Relaxed structures from a DFT study of randomly placed interstitial B atoms in Rh (Fm-3m); 12.0 per 100 lattice sites

They can include metastable forms, forms that only their symmetry keeps from distorting, and reference structures, such as a clean host or a free molecule. Many lattices were held, and may come from another functional. Learned potentials proposed many of the starting structures, and made any amorphous part.

A periodic cell (25 B and 208 Rh atoms), relaxed in PBEsol with the lattice free:
233
Lattice="3.8729 -9.6666 9.6681 3.8494 -7.737 -11.596 13.5616 5.8203 0.0177" pbc="T T T"
Rh 7.734 -5.798 -9.916
Rh 5.828 -7.737 -9.729
Rh 11.58 -5.823 -9.699
Rh 9.656 -3.893 -9.726
Rh 13.49 -3.894 -9.669
Rh 15.457 -2.036 -9.699
Rh 17.401 -3.886 -9.554
B 7.93 -5.842 -7.958
Rh 5.815 -9.688 -7.943
Rh 11.601 -7.779 -7.865
Rh 9.668 -9.695 -7.768
Rh 7.753 -7.875 -7.771
Rh 3.885 -7.843 -7.776
Rh 5.876 -5.806 -7.772
Rh 9.875 -5.819 -7.78
Rh 13.504 -5.833 -7.777
Rh 11.564 -3.881 -7.809
Rh 15.449 -3.91 -7.829
Rh 7.743 -3.793 -7.797
Rh 13.465 -2.012 -7.844
B 3.873 -5.793 -7.714
Rh 17.411 -5.821 -7.741
Rh 15.411 0.043 -7.712
B 5.96 -9.688 -5.958
Rh 7.752 -5.798 -5.878
Rh 11.433 -1.959 -5.913
Rh 5.799 -11.724 -5.823
Rh 9.681 -11.628 -5.81
Rh 11.586 -9.805 -5.814
Rh 7.934 -9.718 -5.801
Rh 9.576 -7.768 -5.804
B 11.595 -7.787 -5.797
Rh 13.632 -7.762 -5.81
Rh 5.795 -7.672 -5.755
Rh 17.388 -7.714 -5.8
Rh 15.479 -6 -5.803
Rh 11.581 -5.756 -5.808
Rh 13.405 -3.99 -5.803
B 15.401 -4.04 -5.763
Rh 5.812 -3.929 -5.763
Rh 9.68 -3.936 -5.842
Rh 17.447 -3.902 -5.77
Rh 7.948 -1.994 -5.829
B 13.482 -1.954 -5.762
Rh 15.574 -1.97 -5.766
Rh 3.94 -5.784 -5.665
Rh 13.471 0.104 -5.725
B 15.48 0.062 -5.524
Rh 9.689 -13.51 -3.877
Rh 7.79 -11.622 -3.877
Rh 11.47 -11.607 -3.865
B 13.51 -11.606 -3.906
Rh 15.55 -11.565 -3.854
Rh 5.792 -9.71 -3.872
Rh 13.542 -9.57 -3.867
Rh 17.384 -9.622 -3.869
Rh 19.368 -7.641 -3.854
B 7.694 -5.848 -3.871
B 9.565 -0.069 -3.894
Rh 9.686 -9.683 -3.842
Rh 7.761 -7.872 -3.839
Rh 3.877 -7.744 -3.767
Rh 15.495 -7.745 -3.844
Rh 5.67 -5.793 -3.781
Rh 9.732 -5.833 -3.825
Rh 13.578 -5.835 -3.814
Rh 17.4 -5.845 -3.849
Rh 11.619 -4.117 -3.807
Rh 3.902 -3.836 -3.76
Rh 7.706 -3.805 -3.806
Rh 9.604 -2.106 -3.808
B 11.66 -2.149 -3.84
Rh 11.632 -0.067 -3.794
Rh 7.56 -0.008 -3.848
Rh 13.787 1.97 -3.752
Rh 11.59 -7.748 -3.733
Rh 15.514 -3.903 -3.709
Rh 13.683 -1.964 -3.689
Rh 5.786 -1.934 -3.699
Rh 15.568 0.014 -3.544
Rh 19.351 -9.571 -2.123
Rh 7.777 -17.194 -1.988
Rh 9.697 -15.415 -1.99
Rh 7.781 -13.479 -1.97
Rh 11.586 -13.515 -1.96
Rh 5.816 -11.705 -1.956
Rh 15.469 -9.665 -1.966
Rh 13.553 -7.736 -2.029
Rh 17.4 -7.687 -1.974
Rh 13.627 3.935 -1.984
Rh 15.46 -13.561 -1.91
Rh 9.674 -11.609 -1.935
Rh 13.514 -11.629 -1.863
Rh 17.357 -11.622 -1.922
Rh 7.881 -9.686 -1.924
Rh 11.558 -9.689 -1.939
Rh 9.687 -7.768 -1.915
Rh 5.781 -7.639 -1.872
Rh 11.591 -5.817 -1.875
Rh 15.504 -5.807 -1.932
Rh 13.572 -3.933 -1.911
Rh 17.342 -3.868 -1.876
Rh 2.022 -3.826 -1.863
Rh 5.772 -3.833 -1.867
Rh 7.703 -1.963 -1.866
Rh 3.894 -1.892 -1.889
Rh 5.796 0.002 -1.883
Rh 13.602 -0.008 -1.923
B 5.839 -9.672 -1.805
Rh 3.909 -5.785 -1.847
Rh 7.74 -5.797 -1.849
Rh 9.672 -3.881 -1.843
Rh 11.613 -2.004 -1.773
Rh 15.558 -1.956 -1.822
Rh 9.623 -0.116 -1.8
Rh 11.711 1.941 -1.848
B 9.66 1.959 -1.847
Rh 7.869 -15.422 -0.105
Rh 9.692 -13.48 -0.068
Rh 15.429 -11.642 -0.061
Rh 13.471 -9.781 -0.074
Rh 17.308 -9.662 -0.15
B 19.372 -9.651 -0.138
Rh 15.577 -7.696 -0.052
Rh 7.769 -11.582 -0.015
Rh 11.565 -11.609 -0.049
Rh 9.686 -9.675 0.014
Rh 7.781 -7.831 0.033
Rh 11.474 -7.747 0.012
B 13.53 -7.716 0.007
Rh 19.377 -7.587 -0.027
Rh 9.768 -5.791 0.041
Rh 17.427 -5.772 -0.015
Rh 13.512 -5.666 0.019
Rh 11.561 -3.884 0.049
Rh 15.501 -3.853 0.027
Rh 3.894 -3.827 0.047
Rh 13.546 -2.14 0.034
Rh 2.066 -1.912 0.013
Rh 5.795 -1.927 0.026
Rh 3.895 -0.004 -0.016
Rh 7.709 -0.042 0.043
Rh 5.84 1.917 0.002
Rh 11.494 3.856 0.025
B 13.548 4.032 0.027
Rh 3.866 -7.709 0.063
Rh 5.679 -5.762 0.063
Rh 7.722 -3.745 0.053
Rh 9.671 -1.973 0.064
B 13.586 -0.144 0.085
Rh 11.524 -0.034 0.067
Rh 15.64 0.039 0.055
Rh 13.593 1.946 0.052
Rh 5.83 -9.622 0.187
B 7.721 -5.794 0.208
Rh 9.661 1.899 0.175
Rh 13.486 -11.661 1.813
Rh 5.841 -11.565 1.847
Rh 9.688 -11.59 1.822
Rh 15.187 -9.68 1.838
Rh 15.449 -5.769 1.791
Rh 17.414 -3.809 1.834
Rh 7.785 -13.407 1.89
Rh 11.557 -9.678 1.915
Rh 7.786 -9.598 1.935
B 17.155 -9.59 1.886
Rh 5.832 -7.646 1.945
Rh 17.402 -7.568 1.872
Rh 11.54 -5.754 1.944
Rh 1.982 -3.889 1.95
Rh 3.916 -1.932 1.911
Rh 15.466 -1.882 1.936
Rh 5.813 -0.019 1.906
Rh 9.68 -7.72 1.961
Rh 13.412 -7.684 2.03
Rh 3.887 -5.759 1.961
Rh 5.81 -3.84 1.971
Rh 9.669 -3.84 1.985
Rh 13.488 -3.84 1.963
Rh 7.736 -1.952 1.953
Rh 11.591 -1.939 1.97
Rh 9.679 -0.045 1.96
Rh 11.588 1.901 1.981
Rh 13.548 0.015 2.096
Rh 7.756 -5.764 2.174
Rh 13.439 -9.66 3.718
Rh 15.401 -7.803 3.716
B 15.244 -5.766 3.815
Rh 15.388 -3.714 3.824
Rh 11.584 -0.01 3.843
Rh 15.499 0.055 3.838
Rh 5.875 -13.431 3.876
Rh 7.809 -11.562 3.902
B 9.869 -11.559 3.904
B 5.798 -11.36 3.913
Rh 9.662 -9.523 3.871
Rh 5.942 -9.399 3.893
Rh 7.811 -7.658 3.918
Rh 11.527 -7.718 3.868
Rh 3.888 -7.531 3.872
Rh 5.821 -5.763 3.9
Rh 9.706 -5.778 3.895
Rh 17.364 -5.85 3.886
Rh 13.262 -5.746 3.862
Rh 3.899 -3.871 3.852
Rh 7.739 -3.83 3.873
Rh 11.587 -3.791 3.856
B 17.457 -3.759 3.87
Rh 9.68 -1.925 3.851
Rh 13.512 -1.876 3.868
Rh 13.479 -7.66 5.739
B 15.652 -7.716 5.743
Rh 9.691 -3.846 5.658
Rh 9.674 -7.693 5.82
Rh 7.759 -5.777 5.798
Rh 11.558 -5.783 5.826
Rh 3.939 -5.741 5.81
Rh 13.382 -3.806 5.793
Rh 11.623 -1.887 5.781
Rh 15.506 -1.634 5.824
Rh 7.784 -9.579 5.87
Rh 5.862 -7.639 5.858
Rh 15.459 -5.697 5.899
Rh 17.528 -3.744 5.933
B 15.426 -3.599 5.905
Rh 5.893 -11.535 5.959
Rh 5.886 -9.587 7.736
Rh 7.758 -7.701 7.746
Rh 3.93 -7.624 7.712
Rh 9.667 -5.909 7.746
Rh 11.49 -7.747 7.759
Rh 13.507 -5.665 7.765
Rh 15.479 -3.815 7.902

A periodic cell (25 B and 208 Rh atoms), relaxed in PBEsol with the lattice free:
233
Lattice="3.8657 -7.7572 -11.593 -11.6141 3.8652 -7.7253 7.7465 11.6263 -3.8529" pbc="T T T"
Rh -1.906 3.719 -21.291
B -1.959 5.775 -21.273
Rh 0.113 5.772 -21.259
Rh -3.82 3.822 -19.477
Rh -5.956 -1.979 -19.365
Rh -3.902 0.08 -19.441
Rh -1.924 1.892 -19.378
Rh 0.03 3.846 -19.342
Rh -1.884 5.782 -19.255
Rh 1.913 5.751 -19.329
Rh 0.037 7.69 -19.349
Rh -5.878 -0.044 -17.605
Rh -2.11 -0.067 -17.477
Rh -3.921 1.766 -17.482
Rh -1.841 3.855 -17.477
Rh -5.845 -3.949 -17.417
Rh -3.877 -2.061 -17.366
Rh -7.737 -2.002 -17.442
B -0.171 -0.024 -17.377
Rh 1.876 -0.007 -17.398
Rh 0.037 2.023 -17.435
Rh 3.857 2 -17.419
B -3.915 3.745 -17.449
Rh 5.703 3.847 -17.431
Rh 1.952 3.856 -17.428
Rh 3.864 5.747 -17.395
Rh -3.914 5.795 -17.388
Rh 0.071 5.782 -17.416
Rh -1.865 7.638 -17.403
Rh 1.982 7.643 -17.382
Rh 0.127 9.556 -17.396
B -1.923 9.689 -17.377
Rh -7.854 -0.002 -15.616
B -5.808 -0.037 -15.601
Rh 3.848 3.844 -15.567
Rh -3.884 -4.164 -15.475
Rh 0.02 -3.913 -15.479
Rh -5.852 -2.103 -15.493
Rh 5.79 1.933 -15.471
Rh -5.939 2.029 -15.466
Rh 0.188 3.865 -15.473
Rh 5.812 5.691 -15.488
Rh 1.968 5.783 -15.469
Rh 0.055 7.689 -15.53
Rh -1.773 -1.99 -15.441
Rh 1.918 -2.005 -15.449
Rh -3.749 -0.104 -15.447
Rh 3.83 -0.056 -15.397
Rh -1.819 1.845 -15.44
Rh 1.926 1.908 -15.45
B -3.882 1.965 -15.385
B -1.833 3.906 -15.392
Rh 7.767 3.88 -15.371
Rh -3.946 3.997 -15.367
Rh -1.89 5.916 -15.427
Rh -3.932 7.735 -15.428
Rh 3.796 7.67 -15.435
Rh 1.965 9.523 -15.388
B -3.789 -2.199 -15.261
Rh 0.03 -0.035 -15.322
Rh -1.915 9.694 -15.318
Rh -1.933 -3.929 -13.657
Rh 5.777 -0.061 -13.716
Rh 0.031 -5.663 -13.564
Rh 1.96 -3.892 -13.564
Rh 3.824 -1.989 -13.578
B -7.644 0.007 -13.583
Rh 1.949 -0.042 -13.558
Rh 3.851 1.795 -13.554
Rh 7.604 1.919 -13.568
Rh -7.785 2.074 -13.589
Rh 5.902 3.897 -13.552
Rh 9.727 3.971 -13.574
Rh 7.741 5.834 -13.554
Rh 0.044 -1.986 -13.534
Rh -5.634 -0.019 -13.486
Rh -1.875 -0.034 -13.478
Rh 0.065 1.929 -13.501
B 3.872 3.827 -13.505
Rh -5.851 3.944 -13.497
Rh 1.848 3.858 -13.501
Rh 0.048 5.718 -13.492
Rh 3.885 5.872 -13.479
Rh -6.009 7.704 -13.507
Rh 2.111 7.733 -13.453
Rh -1.943 7.757 -13.471
B 0.117 7.764 -13.48
Rh -3.848 9.791 -13.492
Rh -1.932 11.644 -13.459
Rh -3.825 1.966 -13.362
Rh -1.895 3.887 -13.352
Rh -3.91 5.743 -13.443
Rh 5.79 7.749 -13.38
B -4.024 7.77 -13.357
Rh 3.869 9.666 -13.426
Rh 0.012 9.797 -13.421
Rh -3.821 -2.001 -13.295
Rh 7.765 3.894 -11.793
Rh 5.735 -2.039 -11.684
Rh 0.069 -0.023 -11.721
B 5.737 0.046 -11.692
Rh -1.869 1.935 -11.666
Rh 9.696 5.801 -11.734
Rh 7.747 7.755 -11.699
Rh 1.967 -5.816 -11.624
B -1.894 -3.908 -11.591
Rh 0.153 -3.889 -11.624
Rh 3.814 -3.879 -11.644
Rh 1.95 -1.974 -11.638
Rh -1.866 -1.868 -11.569
Rh 3.712 -0.019 -11.637
Rh -9.822 2.015 -11.558
Rh 1.951 1.956 -11.593
Rh 5.758 2.087 -11.591
Rh -3.911 3.904 -11.569
Rh 0.073 3.879 -11.579
Rh -7.778 4.025 -11.592
Rh -5.821 5.809 -11.566
Rh -1.914 5.815 -11.642
Rh 5.78 5.812 -11.588
Rh -5.801 9.66 -11.607
Rh -1.923 9.754 -11.556
Rh -3.822 11.617 -11.564
Rh -1.943 13.553 -11.574
Rh -7.775 -0.056 -11.498
Rh -3.684 -0.01 -11.52
B -7.802 2.012 -11.518
Rh -5.736 2.02 -11.55
Rh 3.829 3.903 -11.453
Rh 1.943 5.819 -11.543
Rh 3.85 7.739 -11.534
Rh 1.966 9.67 -11.508
Rh -0.014 11.622 -11.518
B -5.696 -0.065 -11.375
Rh -3.868 7.774 -11.381
Rh 0.028 7.783 -11.436
B 7.668 3.915 -9.816
Rh -7.766 5.819 -9.805
Rh 1.931 -3.88 -9.721
Rh 0.031 -2.071 -9.67
Rh 3.811 -1.942 -9.722
B 0.063 -0.039 -9.677
Rh 2.077 0.019 -9.663
Rh -9.701 3.886 -9.652
Rh -5.824 7.759 -9.686
B 7.551 8 -9.677
Rh -3.859 9.739 -9.658
Rh -0.01 13.518 -9.666
Rh -1.996 -0.156 -9.559
Rh 5.638 0.038 -9.618
B -1.982 1.857 -9.625
Rh -4.004 1.952 -9.577
Rh 0.093 2.025 -9.646
Rh 3.818 1.992 -9.633
Rh -5.806 3.865 -9.626
Rh -1.936 3.903 -9.637
Rh 1.93 3.88 -9.629
Rh 5.643 3.902 -9.588
Rh -3.999 5.782 -9.648
Rh 0.121 5.794 -9.639
Rh 3.829 5.812 -9.614
Rh 7.613 5.902 -9.595
B -1.943 6 -9.623
Rh 1.945 7.752 -9.64
Rh 5.587 7.752 -9.631
Rh -1.909 8 -9.64
Rh 3.856 9.701 -9.62
Rh 0.036 9.752 -9.645
Rh -1.92 11.617 -9.647
Rh 1.928 11.626 -9.641
Rh -7.741 1.929 -9.488
Rh -5.776 -0.024 -9.383
Rh -3.878 7.771 -7.854
Rh 0.019 7.775 -7.864
Rh 1.925 -1.863 -7.776
Rh -11.59 3.861 -7.753
B -7.771 5.796 -7.812
Rh 3.821 7.762 -7.805
Rh 1.922 9.711 -7.775
Rh 0.008 11.626 -7.752
Rh 3.877 11.623 -7.845
Rh 3.801 0.077 -7.703
Rh 1.919 1.975 -7.692
Rh 5.687 1.954 -7.689
Rh -7.751 3.748 -7.699
Rh -3.909 3.845 -7.678
Rh 0.023 3.86 -7.682
Rh 3.804 3.872 -7.711
Rh -5.721 5.768 -7.736
Rh 1.91 5.768 -7.721
Rh 5.844 9.72 -7.734
Rh -1.922 9.751 -7.74
Rh 1.955 13.521 -7.747
Rh -1.963 -1.952 -7.645
Rh -3.866 -0.029 -7.628
Rh -0.001 0.057 -7.62
Rh -5.794 1.945 -7.648
Rh -1.955 1.955 -7.571
Rh -1.94 5.772 -7.611
Rh 5.725 5.85 -7.643
Rh 7.761 7.804 -7.621
B 0.006 7.687 -5.85
Rh 1.891 -3.742 -5.826
Rh -0.012 -1.671 -5.782
Rh -1.96 0.025 -5.771
Rh 1.917 0.079 -5.806
Rh -3.875 1.933 -5.773
Rh 3.811 1.94 -5.792
Rh -0.007 1.964 -5.77
Rh -5.787 3.805 -5.769
Rh 1.89 3.838 -5.779
Rh -1.941 3.856 -5.773
Rh 3.798 5.613 -5.771
Rh -3.88 5.671 -5.797
Rh -0.003 5.65 -5.779
B 4.071 7.583 -5.794
Rh 1.994 7.739 -5.778
Rh 6.023 7.792 -5.762
Rh 3.881 9.673 -5.81
Rh 7.792 9.743 -5.764
B 3.892 11.734 -5.809
Rh 5.939 11.652 -5.804
Rh 5.864 9.704 -3.972
Rh -1.922 1.956 -3.881
Rh 1.883 1.95 -3.859
Rh -0.019 3.851 -3.853
Rh 1.906 5.719 -3.852
Rh -0.004 0.071 -3.846
Rh 3.835 3.855 -3.845
Rh 3.893 7.715 -3.777
Rh -0.014 1.954 -1.964
Rh 1.878 3.866 -1.983
Rh 3.87 5.763 -2.015

A periodic cell (25 B and 208 Rh atoms), relaxed in PBEsol with the lattice free:
233
Lattice="0.0041 7.7462 11.6176 -0.006 -11.6017 7.7332 15.478 0.0081 0" pbc="T T T"
Rh 7.617 -0.031 0.042
Rh 15.424 -0.003 0.013
B 9.677 0.029 0.061
Rh 15.439 -1.918 1.764
Rh 11.734 -1.95 1.935
Rh 13.533 0.027 1.94
B 9.678 -1.993 2.012
Rh 3.834 -1.911 1.98
Rh 7.614 -1.922 1.952
Rh 1.913 -0.013 1.971
Rh 5.792 0.001 1.973
Rh 9.678 0.065 2.068
Rh 7.766 -3.861 3.73
B -0.002 -1.937 3.741
Rh 13.567 1.913 3.845
Rh 1.868 -5.759 3.88
Rh 13.514 -5.79 3.871
Rh 15.415 -3.97 3.876
Rh 11.627 -3.896 3.86
Rh 3.835 -3.809 3.872
Rh 2.044 -1.885 3.878
Rh 5.772 -1.876 3.872
Rh 13.428 -1.937 3.878
Rh 3.862 0.018 3.873
Rh 7.681 0.016 3.861
Rh 11.66 0.013 3.871
Rh 0.002 0.113 3.862
Rh 9.672 1.823 3.892
Rh 1.918 1.92 3.872
Rh 5.801 1.922 3.877
Rh 5.816 -5.768 3.976
Rh 9.701 -1.925 4.029
Rh 1.874 -7.703 5.675
Rh 1.931 -3.859 5.657
Rh 5.745 -3.805 5.698
B 7.831 -3.718 5.736
Rh 7.707 1.899 5.694
Rh 11.631 1.865 5.727
B 7.764 -7.872 5.811
Rh 5.724 -7.705 5.784
Rh 9.82 -7.73 5.83
Rh 13.536 -7.734 5.791
Rh 3.874 -5.764 5.768
Rh 7.82 -5.8 5.792
Rh 11.617 -5.817 5.795
Rh 15.387 -5.813 5.76
Rh 9.861 -3.888 5.8
Rh 13.455 -3.916 5.779
Rh 11.636 -1.923 5.795
Rh 15.455 -1.897 5.793
Rh 3.874 -1.848 5.765
Rh 7.729 -1.726 5.793
Rh 5.753 0.026 5.77
Rh 9.695 -0.002 5.795
Rh 13.552 0.02 5.777
Rh 1.98 0.061 5.784
Rh 0.036 1.902 5.763
Rh 3.858 1.941 5.766
Rh 1.89 3.831 5.769
Rh 5.809 3.853 5.787
Rh 9.562 3.9 5.878
Rh 11.737 -11.579 7.74
Rh 1.829 -9.848 7.747
Rh 13.547 -9.67 7.739
Rh 9.705 -9.559 7.741
B 1.864 -7.853 7.723
Rh 3.94 -7.673 7.717
Rh 15.312 -7.743 7.708
Rh 5.85 -5.877 7.731
Rh 1.914 -5.804 7.68
Rh 13.477 -5.845 7.713
Rh 15.3 -3.959 7.658
Rh 11.614 -3.89 7.739
B 1.837 -3.751 7.67
Rh 3.89 -3.821 7.7
B 5.95 -3.826 7.746
Rh 9.718 -1.907 7.739
Rh 13.411 -1.934 7.732
Rh 2.038 -1.76 7.721
Rh 5.804 -1.779 7.73
Rh 3.902 0.032 7.721
Rh 0.036 0.122 7.735
Rh 1.938 1.926 7.722
Rh 5.647 1.942 7.718
B 7.621 1.949 7.728
Rh 3.812 3.73 7.704
Rh 5.932 -9.672 7.764
Rh 11.651 -7.75 7.755
Rh 9.749 -5.805 7.771
Rh 7.952 -3.852 7.806
B 15.444 -1.882 7.848
Rh 7.771 -0.09 7.762
Rh 11.603 -0.13 7.754
Rh 9.665 1.916 7.772
B 11.696 1.882 7.797
Rh 13.692 1.867 7.75
Rh 0.17 3.85 7.75
B 13.651 3.924 7.803
Rh 7.72 3.986 7.776
B 3.913 -9.725 7.857
Rh 7.757 -7.724 7.866
Rh 11.572 3.96 7.86
Rh 3.902 -5.804 9.511
Rh 9.705 -7.727 9.556
Rh 1.96 0.046 9.608
Rh 3.849 1.952 9.566
Rh 7.701 -9.677 9.702
Rh 11.656 -9.679 9.672
Rh 15.447 -9.689 9.672
Rh 13.538 -7.753 9.654
Rh 5.818 -7.735 9.671
Rh 15.423 -5.958 9.678
Rh 7.769 -5.789 9.654
Rh 11.639 -5.789 9.653
Rh 2.014 -3.861 9.723
Rh 9.739 -3.855 9.68
Rh 13.395 -3.875 9.686
Rh 3.916 -1.88 9.671
Rh 7.793 -1.912 9.668
Rh 11.61 -1.931 9.691
Rh 5.838 -0.015 9.655
Rh 9.686 -0.035 9.7
Rh 13.547 0.01 9.713
Rh 0.007 1.937 9.71
Rh 1.894 3.881 9.702
Rh 5.79 3.901 9.709
Rh 9.667 3.898 9.734
Rh 0.008 5.808 9.735
Rh 7.707 5.77 9.728
Rh 11.661 5.82 9.739
Rh 3.862 -9.691 9.845
Rh 1.916 -7.765 9.775
B 15.433 -3.935 9.764
Rh 5.845 -3.831 9.765
Rh 15.453 -1.857 9.843
Rh 7.773 1.946 9.769
Rh 11.616 1.939 9.831
Rh 13.582 3.888 9.839
Rh 3.823 5.804 9.844
Rh 11.695 -7.713 11.481
B 3.838 -5.792 11.479
Rh 7.747 -3.849 11.547
Rh 7.777 -0.021 11.549
Rh 11.614 -0.016 11.498
Rh 5.901 1.953 11.52
Rh 3.873 -7.835 11.625
Rh 15.469 -7.767 11.587
Rh 7.587 -7.742 11.585
B 9.618 -7.737 11.571
Rh 1.787 -5.819 11.62
Rh 5.911 -5.792 11.583
Rh 13.549 -5.772 11.612
Rh 9.672 -5.689 11.553
Rh 11.636 -3.855 11.588
Rh 3.897 -3.751 11.582
Rh 1.929 -2.041 11.65
Rh 5.886 -1.907 11.555
Rh 9.674 -1.926 11.558
Rh 13.507 -1.928 11.642
Rh 3.969 -0.06 11.58
Rh 9.674 1.941 11.567
B 3.849 1.998 11.589
Rh 13.571 1.962 11.626
Rh 1.805 2.052 11.645
Rh 7.725 3.89 11.599
Rh 11.633 3.875 11.601
Rh 15.465 3.901 11.632
Rh 9.681 5.725 11.559
Rh 1.886 5.817 11.639
Rh 5.808 5.781 11.628
Rh 13.529 5.817 11.611
B 1.892 -0.013 11.663
Rh 15.329 0.036 11.658
Rh 3.832 4.024 11.66
Rh 3.851 7.603 11.676
Rh 15.438 -3.856 11.787
Rh 9.637 -3.833 13.314
Rh 5.854 -3.83 13.402
Rh 3.889 -1.921 13.394
Rh 13.661 -7.72 13.46
B 11.605 -7.643 13.519
Rh 0.001 -5.792 13.543
Rh 3.822 -5.803 13.526
Rh 7.714 -5.794 13.495
Rh 1.873 -3.844 13.541
Rh 11.617 -2.062 13.546
Rh 7.774 -1.9 13.475
Rh 5.85 -0.089 13.503
Rh 9.588 -0.007 13.497
B 11.619 -0.021 13.543
Rh 7.876 1.935 13.521
Rh 11.643 2.036 13.529
Rh 9.712 3.736 13.53
Rh 13.538 3.862 13.537
Rh 11.612 -5.608 13.551
Rh 13.559 -3.844 13.559
Rh 15.432 -1.918 13.571
Rh 13.649 0.019 13.589
Rh 3.757 2.019 13.638
B 5.831 1.954 13.576
Rh 15.436 1.996 13.587
Rh 1.88 3.93 13.595
Rh 5.773 4.013 13.578
Rh 1.878 0.024 13.702
B 9.857 -3.836 15.283
Rh 7.772 -3.869 15.44
B 3.774 -1.738 15.364
Rh 7.778 0.018 15.372
Rh 5.845 -5.886 15.463
Rh 9.641 -5.858 15.525
Rh 1.767 -5.791 15.488
Rh 13.608 -5.655 15.518
Rh 3.68 -3.838 15.478
B 5.714 -3.847 15.462
Rh 11.828 -3.821 15.547
Rh 15.467 -3.845 15.504
Rh 1.738 -1.925 15.502
Rh 13.582 -1.907 15.521
Rh 5.869 -1.821 15.463
Rh 9.692 -1.817 15.483
Rh 15.418 0.034 15.512
Rh 3.852 0.229 15.494
Rh 9.73 1.944 15.469
B 3.786 -5.903 15.591
Rh 11.643 0.006 15.596
Rh 1.832 -3.889 17.443
Rh 9.729 -3.859 17.381
Rh 7.738 -2.105 17.434
Rh 3.83 -1.936 17.417
Rh 11.675 -1.897 17.436
Rh 15.438 -1.934 17.434
Rh 5.78 -3.9 17.531
Rh 13.574 -3.847 17.471
